Relaxed crystal structures

Zr7WB16 (P6/mmm), relaxed in r2SCAN:
{"group": "P6/mmm", "cell": {"a": 6.294, "c": 7.023}, "sites": [["W", "1a", 0, 0, 0], ["Zr", "1b", 0, 0, 0.5], ["Zr", "3f", 0.5, 0, 0], ["Zr", "3g", 0.5, 0, 0.5], ["B", "4h", "1/3", "2/3", 0.2461], ["B", "12o", 0.1652, 0.3304, 0.2467]]}

Zr7MoB16 (P6/mmm), relaxed in r2SCAN:
{"group": "P6/mmm", "cell": {"a": 6.296, "c": 7.036}, "sites": [["Mo", "1a", 0, 0, 0], ["Zr", "1b", 0, 0, 0.5], ["Zr", "3f", 0.5, 0, 0], ["Zr", "3g", 0.5, 0, 0.5], ["B", "4h", "1/3", "2/3", 0.2465], ["B", "12o", 0.1653, 0.3306, 0.2473]]}

Zr7ReB16 (P6/mmm), relaxed in r2SCAN:
{"group": "P6/mmm", "cell": {"a": 6.288, "c": 7.019}, "sites": [["Re", "1a", 0, 0, 0], ["Zr", "1b", 0, 0, 0.5], ["Zr", "3f", 0.5, 0, 0], ["Zr", "3g", 0.5, 0, 0.5], ["B", "4h", "1/3", "2/3", 0.246], ["B", "12o", 0.1653, 0.3306, 0.2467]]}

UZr7B16 (P6/mmm), relaxed in r2SCAN:
{"group": "P6/mmm", "cell": {"a": 6.359, "c": 7.246}, "sites": [["U", "1a", 0, 0, 0], ["Zr", "1b", 0, 0, 0.5], ["Zr", "3f", 0.5, 0, 0], ["Zr", "3g", 0.5, 0, 0.5], ["B", "4h", "1/3", "2/3", 0.254], ["B", "12o", 0.1677, 0.3354, 0.2552]]}

Zr7WB16 (P6/mmm), relaxed in LDA:
{"group": "P6/mmm", "cell": {"a": 6.232, "c": 6.894}, "sites": [["W", "1a", 0, 0, 0], ["Zr", "1b", 0, 0, 0.5], ["Zr", "3f", 0.5, 0, 0], ["Zr", "3g", 0.5, 0, 0.5], ["B", "4h", "1/3", "2/3", 0.2465], ["B", "12o", 0.1653, 0.3306, 0.2466]]}

Zr7WB16 (R-3m), relaxed in r2SCAN:
{"group": "R-3m", "cell": {"a": 3.147, "c": 170.122}, "sites": [["Zr", "6c", 0, 0, 0.0105], ["Zr", "6c", 0, 0, 0.0314], ["Zr", "6c", 0, 0, 0.0524], ["Zr", "6c", 0, 0, 0.0733], ["Zr", "6c", 0, 0, 0.0943], ["Zr", "6c", 0, 0, 0.1153], ["Zr", "6c", 0, 0, 0.1362], ["W", "6c", 0, 0, 0.1556], ["B", "6c", 0, 0, 0.1686], ["B", "6c", 0, 0, 0.1867], ["B", "6c", 0, 0, 0.2076], ["B", "6c", 0, 0, 0.2286], ["B", "6c", 0, 0, 0.2495], ["B", "6c", 0, 0, 0.2705], ["B", "6c", 0, 0, 0.2914], ["B", "6c", 0, 0, 0.3124], ["B", "6c", 0, 0, 0.3333], ["B", "6c", 0, 0, 0.3543], ["B", "6c", 0, 0, 0.3752], ["B", "6c", 0, 0, 0.3962], ["B", "6c", 0, 0, 0.4171], ["B", "6c", 0, 0, 0.4381], ["B", "6c", 0, 0, 0.459], ["B", "6c", 0, 0, 0.4799]]}

Zr7WB16 (P6/mmm), relaxed in r2SCAN:
{"group": "P6/mmm", "cell": {"a": 3.156, "c": 27.976}, "sites": [["W", "1a", 0, 0, 0], ["Zr", "2e", 0, 0, 0.1178], ["Zr", "2e", 0, 0, 0.2456], ["Zr", "2e", 0, 0, 0.3728], ["Zr", "1b", 0, 0, 0.5], ["B", "4h", "1/3", "2/3", 0.0565], ["B", "4h", "1/3", "2/3", 0.1822], ["B", "4h", "1/3", "2/3", 0.3093], ["B", "4h", "1/3", "2/3", 0.4364]]}
